Relaxed surfaces of Sc4Ge3Se (Cmcm)

Miller indices refer to the conventional cell with roughly a = 4.0 Å, b = 41.6 Å, c = 3.8 Å. A slab's termination, or an adsorbate's site, needn't be the most stable one. Unless it was free, the lattice is the bulk crystal's, which may come from another functional.

A (010) slab (6 Ge, 8 Sc and 2 Se atoms), relaxed in r2SCAN:
16
Lattice="3.8017 0 0 0 3.9522 0 0 0 33.0841" pbc="T T F"
Se 0.95 0 7.351
Sc 2.851 1.976 7.915
Sc 0.95 0 10.114
Ge 2.851 1.976 10.565
Ge 0.95 1.976 12.406
Sc 2.851 0 12.868
Sc 0.95 1.976 15.165
Ge 2.851 0 15.632
Ge 0.95 0 17.452
Sc 2.851 1.976 17.92
Sc 0.95 0 20.216
Ge 2.851 1.976 20.678
Ge 0.95 1.976 22.519
Sc 2.851 0 22.97
Sc 0.95 1.976 25.169
Se 2.851 0 25.733

A (131) slab (24 Ge, 32 Sc and 8 Se atoms), relaxed in r2SCAN:
64
Lattice="5.4839 0 0 1.2113 21.06 0 0 0 24.6489" pbc="T T F"
Ge 3.617 5.404 7.422
Ge 5.028 0.102 7.71
Sc 0.832 5.816 7.712
Se 0.787 8.465 7.943
Sc 2.237 0.639 8.011
Ge 2.198 15.937 8.038
Ge 2.169 3.416 8.168
Sc 3.515 8.065 8.226
Sc 4.875 2.848 8.399
Se 3.549 10.939 8.388
Sc 4.898 16.474 8.358
Ge 4.781 19.262 8.5
Sc 0.801 11.185 8.746
Sc 2.028 18.711 8.712
Ge 6.274 13.969 8.809
Sc 3.53 13.568 9.049
Ge 0.868 4.926 10.249
Sc 3.6 5.314 10.245
Sc 5.042 0.148 10.549
Ge 3.516 20.728 10.543
Sc 0.88 7.6 10.667
Se 3.63 7.953 10.841
Ge 4.947 15.533 10.885
Sc 2.203 15.996 10.88
Sc 2.283 2.384 10.993
Ge 5.022 2.846 11.133
Se 0.911 10.4 11.239
Sc 3.658 10.787 11.201
Sc 4.924 18.25 11.337
Ge 2.18 18.702 11.459
Sc 0.878 13.089 11.679
Ge 3.618 13.439 11.775
Ge 3.716 4.413 12.874
Sc 0.972 4.763 12.97
Ge 6.365 20.209 13.19
Sc 3.622 20.662 13.312
Sc 3.676 7.065 13.448
Se 0.939 7.452 13.41
Ge 2.312 15.006 13.516
Sc 5.051 15.467 13.656
Sc 5.13 1.856 13.769
Ge 2.387 2.319 13.764
Se 3.704 9.898 13.808
Sc 0.97 10.252 13.982
Sc 2.292 17.704 14.1
Ge 5.029 18.184 14.106
Sc 3.734 12.538 14.404
Ge 0.982 12.926 14.4
Sc 3.804 4.283 15.6
Ge 1.06 3.883 15.84
Sc 1.049 6.667 15.903
Sc 6.517 20.201 15.936
Ge 3.764 19.65 16.149
Sc 2.459 15.004 16.25
Sc 2.436 1.378 16.291
Se 3.785 6.913 16.261
Sc 3.819 9.787 16.423
Ge 5.165 14.436 16.481
Ge 5.136 1.915 16.611
Sc 5.097 17.212 16.638
Se 1.063 9.387 16.706
Sc 1.018 12.036 16.937
Ge 2.306 17.75 16.938
Ge 3.717 12.448 17.227

A (111) slab (24 Ge, 32 Sc and 8 Se atoms), relaxed in r2SCAN:
64
Lattice="5.4839 0 0 -1.4242 20.7004 0 0 0 25.0153" pbc="T T F"
Ge -0.449 16.087 7.44
Ge 2.28 19.508 7.622
Sc 2.228 16.719 7.714
Sc -0.533 18.845 7.809
Ge 0.998 5.63 8.024
Se 3.646 8.734 8.188
Sc 3.696 6.084 8.261
Se 0.913 11.228 8.369
Sc 0.891 8.376 8.522
Ge 3.619 14.268 8.462
Sc 3.648 11.499 8.702
Sc 0.878 13.894 8.749
Ge 2.241 0.438 8.859
Ge 5.027 3.735 9.003
Sc 4.986 0.908 9.158
Sc 2.265 3.257 9.292
Ge 2.293 16.047 10.329
Sc -0.461 16.526 10.278
Sc 2.287 18.785 10.391
Ge -0.439 19.272 10.487
Sc 0.98 5.88 10.834
Ge 3.73 5.494 10.882
Sc 3.734 8.201 10.999
Se 0.999 8.569 11.133
Sc 1.023 11.41 11.192
Se 3.758 11.039 11.273
Sc 3.715 13.751 11.411
Ge 0.969 14.109 11.465
Ge 5.14 0.319 11.835
Sc 2.414 0.767 11.813
Sc 5.156 3.081 11.924
Ge 2.403 3.526 12.004
Ge -0.34 15.905 13.011
Sc 2.391 16.35 13.092
Sc -0.351 18.664 13.202
Ge 2.407 19.112 13.18
Ge 1.094 5.323 13.55
Sc 3.832 5.68 13.604
Se 3.788 8.392 13.742
Sc 1.039 8.022 13.824
Se 1.064 10.862 13.883
Sc 3.812 11.231 14.016
Ge 3.817 13.937 14.133
Sc 1.083 13.551 14.181
Ge 2.501 0.159 14.529
Sc 5.26 0.646 14.624
Sc 2.524 2.905 14.738
Ge -0.231 3.384 14.686
Sc -0.202 16.174 15.723
Sc 2.56 18.523 15.857
Ge 2.52 15.696 16.012
Ge -0.178 18.993 16.156
Sc 1.185 5.537 16.267
Sc 3.898 7.932 16.314
Sc 1.172 11.055 16.493
Ge 3.928 5.164 16.553
Se 1.149 8.203 16.647
Se 3.9 10.697 16.828
Sc 3.851 13.347 16.754
Ge 1.065 13.801 16.991
Sc 2.596 0.586 17.206
Sc -0.165 2.712 17.301
Ge 3.843 20.624 17.394
Ge 2.512 3.344 17.575

A (171) slab (30 Ge, 40 Sc and 10 Se atoms), relaxed in r2SCAN with the first 34 atoms held:
80
Lattice="5.4839 0 0 0.9984 22.7726 0 0 0 28.7701" pbc="T T F"
Sc 4.931 16.044 11.942
Sc 6.249 19.117 11.858
Ge 2.19 16.466 12.138
Se 3.72 7.315 12.42
Ge 1.085 1.119 12.565
Sc 0.978 7.657 12.579
Sc 3.827 1.473 12.729
Sc 3.507 21.202 12.826
Ge 6.249 21.616 13.018
Ge 2.296 12.392 13.267
Sc 5.038 12.805 13.459
Sc 3.72 9.762 13.556
Sc 1.085 3.577 13.706
Ge 0.978 10.115 13.72
Se 3.827 3.92 13.865
Ge 0.872 17.542 14.147
Sc 3.614 17.963 14.343
Sc 2.296 14.891 14.427
Ge 5.038 15.312 14.623
Se 1.085 6.161 14.905
Ge 4.931 22.738 15.05
Sc 3.827 6.504 15.064
Sc 1.191 0.319 15.214
Sc 6.356 20.048 15.311
Ge 3.614 20.462 15.503
Ge 5.144 11.238 15.752
Sc 2.402 11.652 15.944
Sc 1.085 8.608 16.041
Sc 3.933 2.424 16.191
Ge 3.827 8.962 16.206
Se 1.191 2.766 16.35
Ge 3.72 16.388 16.633
Sc 0.978 16.809 16.828
Sc 5.144 13.737 16.912
Se 3.565 9.681 7.464
Sc 0.814 10.029 7.908
Ge 2.196 14.656 8.184
Ge 0.789 12.601 8.523
Sc 3.526 12.104 8.642
Sc 4.892 15.095 8.621
Ge 6.235 19.77 9.076
Ge 4.779 17.744 9.431
Sc 2.025 17.164 9.487
Sc 3.441 20.222 9.493
Se 0.9 8.429 9.949
Ge 3.821 2.208 9.989
Sc 3.645 8.972 10.114
Ge 2.38 0.098 10.282
Sc 1.035 2.554 10.339
Sc 6.088 22.273 10.361
Ge 4.958 13.569 10.834
Sc 2.205 14.003 10.963
Sc 0.882 10.965 11.065
Se 0.979 5.02 11.284
Ge 3.618 11.345 11.268
Sc 3.711 4.592 11.362
Ge 3.519 18.675 11.705
Ge 2.391 14.179 17.065
Sc 1.201 5.489 17.408
Se 3.932 5.061 17.486
Ge 2.292 21.508 17.503
Sc 5.028 21.889 17.705
Sc 3.704 18.851 17.807
Ge 0.951 19.285 17.936
Sc 3.876 7.527 18.432
Sc 5.306 10.581 18.409
Ge 2.531 9.984 18.488
Sc 1.266 1.109 18.656
Se 4.011 1.653 18.821
Ge 1.09 7.873 18.781
Sc 2.469 12.632 19.277
Ge 1.131 15.11 19.339
Sc 3.885 15.69 19.283
Ge 5.159 13.083 19.694
Sc 1.018 17.759 20.149
Sc 2.383 20.749 20.128
Ge 5.121 20.253 20.247
Ge 3.713 18.198 20.587
Sc 4.097 0.052 20.862
Se 1.346 0.4 21.306

A (001) slab (18 Ge, 24 Sc and 6 Se atoms), relaxed in r2SCAN:
48
Lattice="3.9522 0 0 1.9761 20.6551 0 0 0 24.4042" pbc="T T F"
Ge 3.953 4.471 7.266
Se 1.976 9.219 7.287
Ge 3.952 20.045 7.318
Sc 1.976 6.46 7.375
Ge 1.976 14.91 7.39
Sc 3.952 1.432 7.466
Sc 3.952 17.014 7.528
Sc 1.976 11.956 7.807
Sc 1.976 3.76 9.225
Ge 3.952 6.092 9.231
Sc 3.953 8.869 9.17
Ge 1.976 0.95 9.306
Ge 1.976 16.567 9.35
Sc 1.976 19.339 9.291
Sc 3.952 14.361 9.386
Se 3.952 11.66 9.479
Se 1.976 9.096 11.144
Ge 3.953 4.165 11.177
Sc 1.976 6.417 11.183
Ge 3.952 19.747 11.249
Sc 3.952 1.403 11.264
Sc 1.976 11.916 11.349
Ge 1.976 14.656 11.341
Sc 3.952 17.003 11.327
Sc 1.976 3.652 13.077
Ge 3.952 5.999 13.063
Sc 3.952 8.739 13.056
Sc 1.976 19.252 13.14
Ge 1.976 0.908 13.155
Sc 3.952 14.238 13.222
Ge 1.976 16.49 13.227
Se 3.952 11.559 13.26
Se 1.976 8.995 14.925
Sc 1.976 6.294 15.018
Sc 3.952 1.316 15.113
Ge 3.952 4.088 15.054
Ge 3.952 19.705 15.099
Sc 1.976 11.786 15.234
Ge 1.976 14.563 15.174
Sc 3.952 16.895 15.179
Sc 3.952 8.699 16.597
Sc 1.976 3.642 16.876
Sc 1.976 19.223 16.938
Ge 3.952 5.745 17.014
Sc 3.952 14.195 17.029
Ge 1.976 0.61 17.086
Se 3.952 11.436 17.118
Ge 1.976 16.184 17.138

A (112) slab (42 Ge, 56 Sc and 14 Se atoms), relaxed in r2SCAN:
112
Lattice="8.7712 0 0 -1.7809 20.6728 0 0 0 26.7668" pbc="T T F"
Ge 2.92 14.791 7.643
Ge 7.347 16.38 7.577
Sc -1.323 19.163 7.693
Se 3.079 9.208 7.757
Ge 7.484 0.674 8.052
Sc 3.05 6.554 8.112
Sc 3.242 12.07 8.063
Ge 1.183 19.909 8.207
Sc 7.464 3.565 8.288
Sc 1.212 16.978 8.418
Sc 5.596 14.475 8.509
Ge 1.262 4.41 8.621
Ge 5.637 5.944 8.61
Se 5.752 11.742 8.552
Sc 5.529 8.901 8.907
Sc 1.232 1.465 9.087
Sc 3.815 19.448 9.106
Ge 3.858 16.581 9.156
Ge -0.507 14.778 9.269
Se -0.581 9.198 9.422
Sc 8.18 6.515 9.656
Sc -0.636 11.997 9.718
Ge 3.883 0.99 9.753
Sc 3.803 3.828 9.801
Ge 6.415 19.923 10.033
Sc 6.467 17.131 10.186
Sc 2.068 14.407 10.286
Sc 2.027 8.927 10.36
Se 2.012 11.737 10.356
Ge 2.017 6.201 10.515
Ge 6.407 4.289 10.596
Sc 6.475 1.534 10.702
Sc 0.292 19.439 10.884
Ge 0.291 16.687 11.029
Ge 4.675 14.87 11.121
Sc 4.649 12.118 11.198
Sc 4.662 6.574 11.334
Se 4.628 9.293 11.323
Sc 0.283 3.885 11.421
Ge 0.296 1.138 11.648
Ge 2.873 19.974 11.697
Sc 2.889 17.219 11.843
Sc 7.268 14.51 11.998
Sc 7.285 8.985 12.075
Se 7.226 11.818 12.15
Ge 7.261 6.281 12.231
Ge 2.867 4.35 12.321
Sc 2.878 1.598 12.429
Sc 5.471 19.543 12.601
Ge 5.483 16.787 12.744
Ge 1.11 14.928 12.831
Sc 1.114 12.201 12.903
Se 1.103 9.357 12.954
Sc 1.085 6.657 13.059
Sc 5.468 3.951 13.183
Ge 5.489 1.192 13.319
Ge -0.678 20.049 13.448
Sc -0.658 17.29 13.584
Sc 3.725 14.583 13.708
Se 3.707 11.883 13.813
Ge 3.7 6.313 13.935
Sc 3.696 9.039 13.864
Ge 8.099 4.454 14.023
Sc 8.11 1.698 14.165
Sc 1.933 19.642 14.337
Ge 1.943 16.891 14.446
Ge 6.32 14.959 14.536
Se 6.355 9.422 14.617
Sc 6.297 12.256 14.691
Sc 6.313 6.731 14.769
Sc 1.921 4.022 14.924
Ge 1.937 1.267 15.07
Ge 4.514 20.102 15.119
Sc 4.527 17.356 15.346
Se 0.182 11.948 15.444
Sc 0.148 14.667 15.433
Ge 0.135 6.371 15.646
Sc 0.161 9.123 15.568
Ge 4.519 4.554 15.737
Sc 4.518 1.802 15.883
Sc -1.665 19.706 16.065
Ge 7.174 16.952 16.17
Ge 2.793 15.04 16.252
Se 2.798 9.503 16.411
Sc 2.783 12.313 16.407
Sc 2.742 6.833 16.481
Sc 7.114 4.109 16.581
Ge 7.166 1.318 16.734
Sc 5.446 9.244 17.049
Sc 1.007 17.413 16.965
Ge 0.927 20.251 17.014
Sc 5.402 14.726 17.111
Se 5.391 12.042 17.345
Ge 5.317 6.462 17.498
Ge 0.953 4.66 17.61
Sc 0.995 1.793 17.661
Sc 3.578 19.776 17.68
Sc -0.719 12.339 17.86
Ge 3.548 16.83 18.146
Se 7.83 9.498 18.215
Ge -0.826 15.297 18.156
Sc 3.598 4.263 18.349
Sc 7.985 6.766 18.258
Sc 6.118 17.676 18.478
Ge 3.627 1.332 18.56
Sc 1.568 9.17 18.704
Sc 1.76 14.686 18.655
Ge 6.098 20.566 18.715
Se 1.731 12.033 19.01
Sc 6.133 2.077 19.074
Ge 1.89 6.45 19.124
Ge 6.234 4.86 19.19
